Relaxed structures from a DFT study of P on Si's site next to interstitial H in Si2N2O (Cmc21)

They can include metastable forms, forms that only their symmetry keeps from distorting, and reference structures, such as a clean host or a free molecule. Many lattices were held, and may come from another functional. Learned potentials proposed many of the starting structures, and made any amorphous part.

A supercell with the defect (1 H, 64 N, 32 O, 1 P and 63 Si atoms, charge -2), relaxed in r2SCAN:
161
Lattice="4.4423 8.2515 -9.7118 -4.4423 -8.2515 -9.7118 -13.327 -2.7505 0" pbc="T T T"
N -1.932 -0.703 -18.675
Si -11.736 -3.578 -16.986
Si -10.458 -0.814 -17.003
Si -7.31 -0.811 -16.998
Si -1.564 -0.837 -16.994
O -13.316 -3.916 -16.788
O -8.884 -1.132 -16.748
N -11.391 -2.046 -16.264
N -6.404 -2.072 -16.243
N -2.499 -2.075 -16.245
N -6.924 0.684 -16.232
N -1.94 0.666 -16.243
Si -10.524 -4.677 -14.572
Si -7.353 -4.676 -14.582
Si -11.798 -1.937 -14.573
Si -6.031 -1.934 -14.569
Si -2.87 -1.915 -14.567
Si -10.458 0.826 -14.582
Si -7.303 0.836 -14.569
Si -1.578 0.819 -14.567
O -8.926 -4.379 -14.402
O -0.026 1.239 -14.357
O -4.456 -1.637 -14.34
O -8.882 1.162 -14.339
N -11.577 -3.499 -13.982
N -10.821 -6.207 -13.833
N -6.444 -3.431 -13.807
N -2.522 -3.435 -13.812
N -10.836 -0.683 -13.843
N -6.913 -0.667 -13.816
N -1.973 -0.672 -13.827
N -6.382 2.074 -13.797
N -2.509 2.068 -13.822
H -12.206 -3.752 -13.148
Si -10.424 -6.354 -12.158
Si -1.47 -0.885 -12.155
Si -10.463 -0.782 -12.169
Si -7.316 -6.358 -12.14
Si -6.081 -3.594 -12.129
Si -2.921 -3.56 -12.138
Si -7.274 -0.784 -12.145
Si -5.979 1.938 -12.132
Si -2.835 1.901 -12.145
Si -1.594 4.688 -12.145
Si 1.555 4.694 -12.15
O -8.855 -6.83 -12.004
O -13.305 -4.014 -11.972
O -4.5 -3.932 -11.912
O -8.858 -0.849 -11.931
O -4.414 1.625 -11.895
O -0.019 4.401 -11.913
P -9.816 -3.34 -11.52
N -15.311 -7.557 -11.387
N -11.379 -7.564 -11.38
N -11.136 -2.1 -11.363
N -6.419 -2.072 -11.381
N -2.583 -2.049 -11.405
N -10.908 0.692 -11.382
N -6.851 0.689 -11.363
N -1.936 0.659 -11.406
N -6.365 3.443 -11.377
N -2.48 3.427 -11.392
N 1.943 6.197 -11.391
N -10.629 -4.913 -11.333
N -7.01 -4.841 -11.347
Si -11.687 -1.985 -9.756
Si -1.516 0.806 -9.76
Si -16.155 -10.181 -9.706
Si -5.968 -7.452 -9.708
Si -14.904 -7.401 -9.724
Si -11.745 -7.374 -9.706
Si -10.326 -4.602 -9.686
Si -6.024 -1.925 -9.709
Si -2.883 -1.902 -9.733
Si -10.481 0.807 -9.719
Si -7.316 0.824 -9.72
Si -5.995 3.565 -9.701
Si -2.837 3.559 -9.719
Si -1.586 6.344 -9.714
Si 1.572 6.323 -9.714
Si -7.301 -4.719 -9.64
O 0.058 1.133 -9.557
O -13.334 -7.095 -9.482
O -4.399 -7.142 -9.459
O -8.896 1.156 -9.524
O -4.415 3.855 -9.461
O -0.004 6.654 -9.482
O -4.458 -1.574 -9.443
N -15.255 -8.918 -8.968
N -11.386 -8.916 -8.958
O -8.796 -4.602 -9.04
N -6.359 -3.441 -8.959
N -2.514 -3.417 -8.966
N -6.968 -0.692 -8.958
N -1.933 -0.68 -8.963
N -6.392 2.057 -8.962
N -2.429 2.06 -8.969
N -6.895 4.82 -8.951
N -1.945 4.827 -8.964
N 1.937 4.814 -8.958
N -10.845 -6.16 -8.929
N -6.84 -6.218 -8.93
N -11.363 -3.441 -8.906
N -10.84 -0.683 -8.938
Si -10.442 -6.321 -7.292
Si -7.303 -6.344 -7.282
Si -11.752 -3.586 -7.27
Si -6.013 -3.581 -7.279
Si -2.87 -3.562 -7.294
Si -10.475 -0.831 -7.279
Si -7.327 -0.831 -7.284
Si -1.564 -0.824 -7.292
Si -6.001 1.911 -7.294
Si -2.848 1.916 -7.309
Si -1.583 4.676 -7.29
Si 1.568 4.671 -7.285
O -4.422 1.567 -7.09
O -8.872 -6.68 -7.015
O -13.33 -3.908 -7.001
O -4.438 -3.891 -7.023
O -8.897 -1.145 -7.015
O -0.009 4.354 -7.043
N -6.367 3.414 -6.564
N -15.263 -7.548 -6.546
N -10.831 -4.826 -6.504
N -6.927 -4.828 -6.526
N -11.388 -2.071 -6.507
N -6.396 -2.071 -6.53
N -2.507 -2.053 -6.536
N -10.846 0.68 -6.522
N -6.934 0.673 -6.536
N -1.929 0.686 -6.529
N -2.5 3.426 -6.541
Si -7.311 -4.68 -4.859
Si -6.027 -1.919 -4.857
Si -2.873 -1.916 -4.863
Si -10.471 0.836 -4.851
Si -7.315 0.829 -4.861
Si -1.571 0.837 -4.856
Si -10.454 -4.673 -4.849
Si -11.752 -1.924 -4.844
O -8.882 -4.34 -4.607
O -4.449 -1.598 -4.618
O -8.893 1.14 -4.633
O 0.002 1.144 -4.589
N -11.374 -3.43 -4.089
N -6.398 -3.427 -4.106
N -2.496 -3.424 -4.11
N -10.838 -0.676 -4.095
N -6.955 -0.685 -4.1
N -1.948 -0.676 -4.102
N -2.481 2.085 -4.099
Si -11.741 -3.578 -2.42
Si -10.473 -0.807 -2.424
Si -7.324 -0.806 -2.42
Si -1.559 -0.827 -2.432
O -13.315 -3.922 -2.189
O -8.9 -1.125 -2.178
N -11.374 -2.067 -1.673
N -6.415 -2.063 -1.671
N -1.893 0.687 -1.675

A supercell with the defect (1 H, 128 N, 64 O, 1 P and 127 Si atoms, charge -2), relaxed in r2SCAN:
321
Lattice="-8.8847 -11.002 9.7118 -8.8847 11.002 -9.7118 0 -16.503 -4.8559" pbc="T T T"
Si -10.454 -6.336 -12.135
Si -7.308 -6.327 -12.145
O -8.878 -6.659 -11.894
O -8.88 -1.155 -11.878
N -11.391 -7.572 -11.389
N -6.371 -7.558 -11.402
N -10.822 -4.83 -11.376
N -6.949 -4.81 -11.394
Si -10.467 -10.171 -9.712
Si -7.361 -10.189 -9.714
Si -11.763 -7.428 -9.713
Si -6.017 -7.431 -9.723
Si -10.458 -4.677 -9.709
Si -7.313 -4.671 -9.717
Si -10.46 0.828 -9.712
Si -7.313 0.826 -9.719
O -8.916 -9.748 -9.506
O -8.885 -4.341 -9.461
O -8.885 1.158 -9.47
O -8.884 6.662 -9.469
N -10.846 -11.668 -8.976
N -11.419 -8.936 -8.965
N -6.392 -8.937 -8.985
N -10.838 -6.184 -8.959
N -6.944 -6.18 -8.966
N -11.385 -3.434 -8.953
N -6.379 -3.432 -8.963
N -10.824 -0.683 -8.958
N -6.952 -0.689 -8.967
H -7.765 -12.003 -8.287
Si -10.341 -11.875 -7.3
Si -11.753 -9.111 -7.286
Si -6.02 -9.034 -7.309
Si -10.479 -6.333 -7.287
Si -7.333 -6.315 -7.291
Si -11.755 -3.577 -7.282
Si -6.015 -3.576 -7.286
Si -10.458 -0.826 -7.284
Si -7.315 -0.829 -7.289
Si -11.758 1.925 -7.281
Si -6.008 1.915 -7.295
Si -10.458 4.672 -7.282
Si -7.31 4.672 -7.273
O -8.846 -12.243 -7.116
O -4.413 -9.109 -7.073
O -8.889 4.336 -7.068
O -13.337 -9.413 -7.029
O -8.906 -6.629 -7.05
O -13.327 -3.904 -7.029
O -4.441 -3.909 -7.039
O -8.887 -1.166 -7.041
P -5.385 -11.594 -6.664
N -6.371 3.418 -6.571
N -6.96 6.202 -6.553
N -6.193 -13.169 -6.477
N -15.285 -13.071 -6.53
N -11.438 -13.051 -6.547
N -2.558 -13.094 -6.489
N -10.832 -10.339 -6.549
N -6.701 -10.348 -6.505
N -11.396 -7.578 -6.538
N -6.453 -7.554 -6.524
N -10.838 -4.82 -6.527
N -6.955 -4.805 -6.535
N -11.388 -2.066 -6.529
N -6.38 -2.066 -6.534
N -10.832 0.681 -6.532
N -6.946 0.676 -6.544
N -11.396 3.434 -6.535
N -10.833 6.182 -6.541
Si -16.168 -15.68 -4.861
Si -10.454 -15.662 -4.864
Si -1.53 -15.698 -4.852
Si -7.3 -15.629 -4.851
Si -14.893 -12.917 -4.859
Si -11.751 -12.908 -4.878
Si -16.21 -10.171 -4.861
Si -10.408 -10.191 -4.903
Si -7.257 -10.233 -4.899
Si -1.586 -10.176 -4.857
Si -14.888 -7.429 -4.856
Si -11.738 -7.442 -4.861
Si -6.034 -7.443 -4.86
Si -2.871 -7.42 -4.86
Si -10.458 -4.675 -4.857
Si -7.311 -4.675 -4.855
Si -11.752 -1.921 -4.854
Si -6.022 -1.92 -4.854
Si -10.462 0.836 -4.855
Si -7.311 0.829 -4.862
Si -11.751 3.595 -4.851
Si -6.081 3.579 -4.862
Si -2.863 -12.968 -4.783
Si -5.888 -12.85 -4.832
O -8.837 -9.851 -4.697
O -4.449 -7.093 -4.652
O -4.482 3.886 -4.692
O -8.889 -15.36 -4.605
O -13.329 -12.582 -4.588
O -13.315 -7.115 -4.599
O -8.886 -4.344 -4.609
O -13.327 -1.598 -4.606
O -4.446 -1.598 -4.61
O -8.889 1.139 -4.629
O -13.337 3.902 -4.618
N -7.14 4.751 -4.273
O -4.357 -12.841 -4.182
N -15.812 -17.189 -4.106
N -10.827 -17.179 -4.104
N -6.944 -17.173 -4.104
N -1.92 -17.207 -4.104
N -2.409 -14.471 -4.07
N -15.25 -14.435 -4.108
N -11.392 -14.427 -4.109
N -6.4 -14.414 -4.074
N -15.841 -11.685 -4.108
N -10.813 -11.681 -4.105
N -6.934 -11.692 -4.051
N -1.914 -11.691 -4.103
N -15.271 -8.938 -4.106
N -11.341 -8.944 -4.112
N -6.398 -8.932 -4.082
N -2.509 -8.932 -4.097
N -15.82 -6.187 -4.101
N -10.824 -6.186 -4.105
N -6.939 -6.18 -4.098
N -1.951 -6.176 -4.093
N -15.266 -3.436 -4.099
N -11.386 -3.434 -4.102
N -6.382 -3.435 -4.103
N -2.5 -3.428 -4.101
N -10.831 -0.68 -4.102
N -6.955 -0.69 -4.103
N -6.37 2.044 -4.126
N -11.398 2.069 -4.109
Si -10.451 -17.324 -2.434
Si -7.309 -17.318 -2.433
Si -14.891 -14.58 -2.432
Si -11.752 -14.574 -2.438
Si -6.006 -14.575 -2.435
Si -2.873 -14.594 -2.423
Si -16.196 -11.83 -2.432
Si -10.448 -11.83 -2.436
Si -7.314 -11.839 -2.415
Si -1.57 -11.834 -2.424
Si -14.89 -9.082 -2.434
Si -11.736 -9.088 -2.447
Si -6.028 -9.088 -2.427
Si -2.882 -9.083 -2.426
Si -16.194 -6.333 -2.427
Si -10.454 -6.332 -2.433
Si -7.308 -6.333 -2.428
Si -1.575 -6.33 -2.425
Si -14.897 -3.582 -2.425
Si -11.752 -3.577 -2.427
Si -6.018 -3.576 -2.426
Si -2.872 -3.579 -2.427
Si -16.193 -0.832 -2.43
Si -10.46 -0.819 -2.428
Si -7.318 -0.817 -2.421
Si -1.565 -0.832 -2.429
Si -14.898 1.923 -2.432
Si -11.759 1.943 -2.427
Si -5.985 1.895 -2.447
Si -2.878 1.892 -2.426
O -4.415 1.421 -2.288
O -8.882 -17.657 -2.178
O -13.323 -14.916 -2.175
O -13.315 -9.409 -2.205
O -4.449 -9.405 -2.16
O -8.883 -6.657 -2.178
O -13.324 -3.913 -2.18
O -4.444 -3.909 -2.18
O -8.891 -1.165 -2.184
O -13.334 1.576 -2.191
O -4.436 -14.941 -2.147
O -8.89 -12.16 -2.133
N -11.381 -18.565 -1.681
N -6.39 -18.571 -1.676
N -10.822 -15.813 -1.677
N -6.937 -15.821 -1.664
N -15.259 -13.067 -1.681
N -11.393 -13.064 -1.678
N -2.489 -13.079 -1.666
N -15.825 -10.319 -1.681
N -10.82 -10.32 -1.672
N -6.947 -10.321 -1.652
N -1.944 -10.32 -1.674
N -15.261 -7.571 -1.678
N -11.383 -7.572 -1.682
N -6.386 -7.569 -1.665
N -2.504 -7.57 -1.673
N -15.83 -4.82 -1.676
N -10.824 -4.82 -1.676
N -6.945 -4.818 -1.673
N -1.939 -4.817 -1.674
N -15.258 -2.068 -1.678
N -11.387 -2.067 -1.676
N -6.388 -2.068 -1.674
N -2.501 -2.068 -1.676
N -15.825 0.678 -1.681
N -10.837 0.685 -1.677
N -6.943 0.68 -1.671
N -1.9 0.68 -1.672
N -6.387 -13.077 -1.647
Si -10.464 -21.184 0.004
Si -7.314 -21.18 0
Si -11.752 -18.415 -0.006
Si -6.017 -18.423 -0.005
Si -10.452 -15.666 -0.005
Si -7.307 -15.671 -0.001
Si -14.897 -12.923 -0.005
Si -11.754 -12.919 -0.005
Si -6.012 -12.926 0.007
Si -2.869 -12.927 0
Si -10.45 -10.175 -0.002
Si -7.31 -10.175 0.01
Si -14.899 -7.426 0.002
Si -11.752 -7.427 -0.007
Si -6.017 -7.423 0.002
Si -2.872 -7.424 0.002
Si -16.196 -4.679 0.003
Si -10.456 -4.674 -0.001
Si -7.311 -4.669 0
Si -1.572 -4.676 0.003
Si -14.89 -1.927 -0.003
Si -11.749 -1.917 0
Si -6.021 -1.907 0.001
Si -2.87 -1.926 0
O -8.888 -20.868 0.246
O -13.326 -18.086 0.228
O -4.449 -18.084 0.24
O -13.323 -7.097 0.241
O -8.885 -4.343 0.248
O -13.321 -1.591 0.245
O -4.441 -1.596 0.247
O -8.881 -15.342 0.254
O -13.327 -12.589 0.25
O -4.439 -12.595 0.265
O -8.882 -9.847 0.27
O -4.444 -7.094 0.253
N -11.353 -19.915 0.747
N -15.255 -8.948 0.736
N -11.379 -8.933 0.749
N -15.829 -6.188 0.749
N -10.824 -6.185 0.75
N -1.943 -6.186 0.75
N -15.259 -3.436 0.742
N -2.508 -3.439 0.748
N -10.866 -22.686 0.762
N -6.957 -22.692 0.757
N -6.388 -19.936 0.752
N -10.822 -17.174 0.754
N -6.936 -17.182 0.755
N -11.385 -14.429 0.753
N -6.383 -14.435 0.767
N -10.824 -11.684 0.755
N -6.939 -11.684 0.767
N -6.386 -8.93 0.763
N -2.507 -8.937 0.753
N -6.943 -6.18 0.756
N -11.383 -3.432 0.752
N -6.387 -3.427 0.752
Si -10.517 -22.847 2.444
Si -7.347 -22.839 2.429
Si -6.016 -20.089 2.426
Si -11.718 -20.034 2.422
Si -10.429 -17.311 2.426
Si -7.29 -17.326 2.427
Si -11.754 -14.575 2.427
Si -6.012 -14.578 2.433
Si -10.456 -11.827 2.429
Si -7.313 -11.831 2.433
Si -11.754 -9.081 2.423
Si -6.017 -9.078 2.432
Si -10.462 -6.332 2.427
Si -7.314 -6.328 2.428
Si -14.904 -3.579 2.424
Si -11.755 -3.576 2.427
Si -6.018 -3.575 2.424
Si -2.872 -3.584 2.425
O -8.926 -23.164 2.674
O -8.859 -17.636 2.665
O -8.885 -12.166 2.681
O -13.319 -9.44 2.652
O -4.447 -9.413 2.677
O -8.887 -6.654 2.673
O -13.326 -3.902 2.667
O -4.447 -3.907 2.668
N -10.858 -21.321 3.184
N -6.964 -21.323 3.175
N -11.296 -18.557 3.205
N -6.376 -18.573 3.183
N -10.813 -15.805 3.183
N -6.932 -15.819 3.19
N -11.39 -13.063 3.182
N -6.384 -13.07 3.189
N -10.818 -10.316 3.182
N -6.946 -10.319 3.185
N -11.385 -7.573 3.177
N -6.392 -7.569 3.185
N -10.829 -4.82 3.182
N -6.943 -4.818 3.182
Si -11.794 -7.422 4.849
Si -10.457 -15.672 4.861
Si -7.309 -15.679 4.86
Si -11.758 -12.919 4.857
Si -6.013 -12.927 4.859
Si -10.459 -10.163 4.858
Si -7.313 -10.175 4.857
Si -6.019 -7.423 4.859
O -8.848 -26.37 5.107
O -8.895 -20.83 5.09
O -8.882 -15.35 5.111
O -8.883 -9.853 5.106
N -10.827 -11.68 5.609
N -6.942 -11.687 5.609
N -11.367 -8.916 5.615
N -6.392 -8.934 5.609
O -8.884 -17.662 7.527
O -8.878 -12.182 7.522

A supercell with the defect (128 N, 64 O, 1 P and 127 Si atoms, charge +1), relaxed in r2SCAN:
320
Lattice="-8.8847 -11.002 9.7118 -8.8847 11.002 -9.7118 0 -16.503 -4.8559" pbc="T T T"
Si -10.473 -6.336 -12.155
Si -7.312 -6.321 -12.138
O -8.903 -6.591 -11.873
O -8.88 -1.176 -11.888
N -11.397 -7.555 -11.39
N -6.401 -7.571 -11.386
N -10.875 -4.765 -11.417
N -6.934 -4.814 -11.389
Si -10.453 -10.175 -9.712
Si -7.312 -10.173 -9.714
Si -11.761 -7.427 -9.71
Si -6.016 -7.421 -9.714
Si -10.462 -4.658 -9.699
Si -7.305 -4.668 -9.718
Si -10.457 0.829 -9.71
Si -7.309 0.83 -9.713
O -8.883 -9.841 -9.464
O -8.892 -4.331 -9.517
O -8.886 1.152 -9.473
O -8.884 6.662 -9.462
N -10.824 -11.685 -8.96
N -6.944 -11.685 -8.96
N -11.383 -8.931 -8.96
N -6.382 -8.932 -8.959
N -10.827 -6.173 -8.977
N -6.95 -6.179 -8.962
N -11.399 -3.433 -8.958
N -6.388 -3.43 -8.957
N -10.819 -0.695 -8.97
N -6.942 -0.682 -8.96
Si -10.457 -11.833 -7.284
Si -7.316 -11.829 -7.288
Si -11.755 -9.082 -7.284
Si -6.015 -9.08 -7.286
Si -10.457 -6.33 -7.289
Si -7.312 -6.329 -7.286
Si -11.76 -3.58 -7.271
Si -6.013 -3.579 -7.283
Si -10.452 -0.831 -7.283
Si -7.309 -0.829 -7.285
Si -11.757 1.923 -7.283
Si -6.013 1.922 -7.285
Si -10.456 4.673 -7.283
Si -7.313 4.671 -7.285
O -8.887 -6.659 -7.052
O -8.885 -12.165 -7.034
O -13.326 -9.412 -7.038
O -4.444 -9.413 -7.033
O -13.33 -3.909 -7.039
O -4.442 -3.91 -7.04
O -8.883 -1.164 -7.046
O -8.885 4.342 -7.034
N -15.265 -13.07 -6.531
N -11.389 -13.07 -6.532
N -6.382 -13.069 -6.531
N -2.488 -13.086 -6.504
N -10.822 -10.319 -6.532
N -6.945 -10.32 -6.532
N -11.391 -7.565 -6.538
N -6.383 -7.568 -6.532
N -10.822 -4.818 -6.535
N -6.948 -4.818 -6.532
N -11.389 -2.066 -6.533
N -6.381 -2.068 -6.531
N -10.823 0.681 -6.536
N -6.946 0.683 -6.532
N -11.389 3.434 -6.531
N -6.382 3.432 -6.531
N -10.822 6.189 -6.531
N -6.945 6.183 -6.532
Si -16.19 -15.672 -4.855
Si -10.454 -15.674 -4.856
Si -7.313 -15.682 -4.86
Si -1.553 -15.693 -4.855
Si -14.894 -12.923 -4.858
Si -11.753 -12.924 -4.856
Si -6.023 -12.923 -4.862
Si -2.877 -12.902 -4.851
Si -16.193 -10.173 -4.856
Si -10.457 -10.173 -4.857
Si -7.314 -10.169 -4.86
Si -1.569 -10.162 -4.863
Si -14.898 -7.421 -4.856
Si -11.755 -7.421 -4.858
Si -6.015 -7.421 -4.856
Si -2.872 -7.42 -4.857
Si -10.455 -4.672 -4.854
Si -7.313 -4.671 -4.856
Si -11.756 -1.92 -4.854
Si -6.014 -1.922 -4.856
Si -10.457 0.829 -4.858
Si -7.315 0.828 -4.858
Si -11.757 3.579 -4.856
Si -6.014 3.579 -4.858
O -8.879 -15.34 -4.602
O -13.325 -12.592 -4.604
O -4.443 -12.619 -4.586
O -8.884 -9.844 -4.606
O -13.326 -7.089 -4.609
O -4.443 -7.095 -4.605
O -8.885 -4.339 -4.61
O -13.328 -1.59 -4.611
O -4.443 -1.589 -4.604
O -8.886 1.16 -4.609
O -13.327 3.912 -4.605
O -4.443 3.908 -4.603
N -15.841 -17.188 -4.103
N -10.818 -17.187 -4.104
N -6.938 -17.187 -4.103
N -1.952 -17.184 -4.104
N -15.264 -14.434 -4.102
N -11.384 -14.435 -4.104
N -6.363 -14.445 -4.106
N -15.83 -11.687 -4.103
N -10.821 -11.685 -4.104
N -6.941 -11.684 -4.104
N -1.938 -11.684 -4.101
N -15.266 -8.933 -4.103
N -11.388 -8.933 -4.106
N -6.382 -8.934 -4.104
N -2.502 -8.936 -4.102
N -15.831 -6.184 -4.103
N -10.822 -6.184 -4.105
N -6.946 -6.183 -4.103
N -1.94 -6.184 -4.102
N -15.266 -3.433 -4.103
N -11.39 -3.434 -4.105
N -6.381 -3.434 -4.104
N -2.503 -3.433 -4.103
N -10.823 -0.683 -4.104
N -6.947 -0.683 -4.104
N -11.389 2.066 -4.105
N -6.382 2.067 -4.103
N -2.482 -14.429 -4.024
Si -10.451 -17.329 -2.429
Si -7.298 -17.333 -2.429
Si -14.889 -14.579 -2.429
Si -11.751 -14.581 -2.429
Si -6.009 -14.566 -2.439
P -2.839 -14.558 -2.429
Si -16.184 -11.831 -2.428
Si -10.455 -11.831 -2.429
Si -7.314 -11.825 -2.431
Si -1.547 -11.821 -2.443
Si -14.897 -9.079 -2.429
Si -11.755 -9.081 -2.43
Si -6.017 -9.078 -2.429
Si -2.877 -9.083 -2.43
Si -16.197 -6.329 -2.428
Si -10.456 -6.33 -2.429
Si -7.315 -6.329 -2.429
Si -1.57 -6.332 -2.429
Si -14.898 -3.58 -2.428
Si -11.756 -3.58 -2.428
Si -6.015 -3.582 -2.429
Si -2.872 -3.584 -2.432
Si -16.198 -0.827 -2.427
Si -10.457 -0.829 -2.427
Si -7.314 -0.832 -2.431
Si -1.576 -0.829 -2.428
Si -14.896 1.922 -2.429
Si -11.755 1.92 -2.429
Si -6.019 1.921 -2.432
Si -2.876 1.92 -2.43
O -8.872 -17.631 -2.172
O -13.322 -14.913 -2.18
O -4.358 -14.858 -2.214
O -8.881 -12.166 -2.179
O -13.327 -9.414 -2.18
O -4.445 -9.417 -2.181
O -8.885 -6.662 -2.179
O -13.327 -3.91 -2.178
O -4.443 -3.91 -2.176
O -8.885 -1.161 -2.177
O -13.326 1.588 -2.178
O -4.445 1.599 -2.17
N -11.378 -18.571 -1.676
N -6.378 -18.575 -1.674
N -10.824 -15.82 -1.676
N -6.875 -15.827 -1.67
N -15.261 -13.07 -1.674
N -11.385 -13.069 -1.675
N -6.368 -13.069 -1.682
N -2.494 -13.123 -1.699
N -15.832 -10.319 -1.677
N -10.821 -10.319 -1.676
N -6.944 -10.32 -1.674
N -1.962 -10.346 -1.671
N -15.267 -7.569 -1.675
N -11.389 -7.569 -1.677
N -6.381 -7.568 -1.675
N -2.495 -7.579 -1.674
N -15.83 -4.818 -1.675
N -10.823 -4.818 -1.676
N -6.947 -4.818 -1.675
N -1.943 -4.822 -1.674
N -15.27 -2.067 -1.674
N -11.39 -2.067 -1.676
N -6.381 -2.069 -1.676
N -2.504 -2.07 -1.676
N -15.833 0.686 -1.673
N -10.82 0.684 -1.675
N -6.944 0.681 -1.676
N -1.955 0.685 -1.655
Si -10.458 -21.175 0
Si -7.314 -21.177 0
Si -11.754 -18.422 -0.003
Si -6.016 -18.429 0.001
Si -10.451 -15.673 -0.004
Si -7.298 -15.676 0.001
Si -14.894 -12.922 0.002
Si -11.751 -12.924 -0.001
Si -6.025 -12.919 0.001
Si -2.879 -12.927 0.018
Si -10.458 -10.172 -0.001
Si -7.315 -10.168 0.001
Si -14.898 -7.421 -0.001
Si -11.755 -7.422 -0.002
Si -6.014 -7.421 0
Si -2.87 -7.424 0
Si -16.197 -4.674 -0.001
Si -10.457 -4.672 -0.001
Si -7.316 -4.674 -0.001
Si -1.568 -4.676 -0.002
Si -14.899 -1.923 0
Si -11.756 -1.921 0
Si -6.016 -1.927 -0.003
Si -2.88 -1.932 -0.009
O -8.886 -20.847 0.25
O -13.328 -18.092 0.241
O -4.443 -18.09 0.247
O -8.872 -15.345 0.22
O -4.443 -12.586 0.206
O -13.327 -7.092 0.25
O -4.441 -7.094 0.247
O -13.323 -12.596 0.25
O -8.885 -9.842 0.251
O -8.886 -4.339 0.25
O -13.329 -1.587 0.253
O -4.444 -1.59 0.253
N -10.829 -22.688 0.76
N -6.947 -22.688 0.754
N -11.389 -19.935 0.753
N -6.382 -19.938 0.754
N -10.821 -17.184 0.752
N -6.94 -17.186 0.754
N -11.378 -14.435 0.754
N -6.373 -14.432 0.753
N -10.823 -11.684 0.752
N -6.945 -11.683 0.753
N -15.268 -8.933 0.753
N -11.389 -8.934 0.752
N -6.38 -8.934 0.753
N -2.504 -8.939 0.752
N -15.831 -6.184 0.753
N -10.823 -6.184 0.752
N -6.945 -6.184 0.754
N -1.94 -6.185 0.754
N -15.268 -3.433 0.752
N -11.39 -3.434 0.752
N -6.381 -3.436 0.752
N -2.497 -3.431 0.753
Si -10.451 -22.836 2.43
Si -7.311 -22.835 2.427
Si -11.759 -20.082 2.425
Si -6.014 -20.083 2.429
Si -10.456 -17.333 2.427
Si -7.313 -17.334 2.429
Si -11.753 -14.582 2.427
Si -6.019 -14.58 2.433
Si -10.458 -11.831 2.427
Si -7.316 -11.829 2.43
Si -11.756 -9.08 2.426
Si -6.014 -9.079 2.428
Si -10.456 -6.33 2.427
Si -7.313 -6.331 2.428
Si -14.901 -3.58 2.426
Si -11.755 -3.579 2.426
Si -6.016 -3.584 2.426
Si -2.872 -3.581 2.425
O -8.883 -23.169 2.683
O -8.884 -17.665 2.675
O -8.886 -12.163 2.675
O -13.327 -9.412 2.678
O -4.442 -9.414 2.674
O -8.885 -6.661 2.679
O -13.329 -3.901 2.679
O -4.441 -3.906 2.675
N -10.83 -21.327 3.183
N -6.946 -21.322 3.181
N -11.385 -18.574 3.182
N -6.38 -18.571 3.181
N -10.824 -15.822 3.181
N -6.948 -15.82 3.181
N -11.388 -13.069 3.182
N -6.383 -13.068 3.181
N -10.826 -10.319 3.182
N -6.946 -10.318 3.181
N -11.387 -7.57 3.182
N -6.381 -7.569 3.181
N -10.828 -4.821 3.183
N -6.945 -4.819 3.182
Si -10.456 -15.674 4.855
Si -7.314 -15.674 4.857
Si -11.758 -12.923 4.855
Si -6.015 -12.923 4.857
Si -10.455 -10.172 4.854
Si -7.313 -10.172 4.856
Si -11.756 -7.422 4.854
Si -6.014 -7.423 4.856
O -8.885 -26.333 5.121
O -8.884 -20.852 5.11
O -8.885 -15.342 5.106
O -8.885 -9.843 5.107
N -10.83 -11.679 5.615
N -6.947 -11.684 5.61
N -11.384 -8.932 5.615
N -6.381 -8.935 5.609
O -8.884 -17.662 7.534
O -8.889 -12.146 7.542
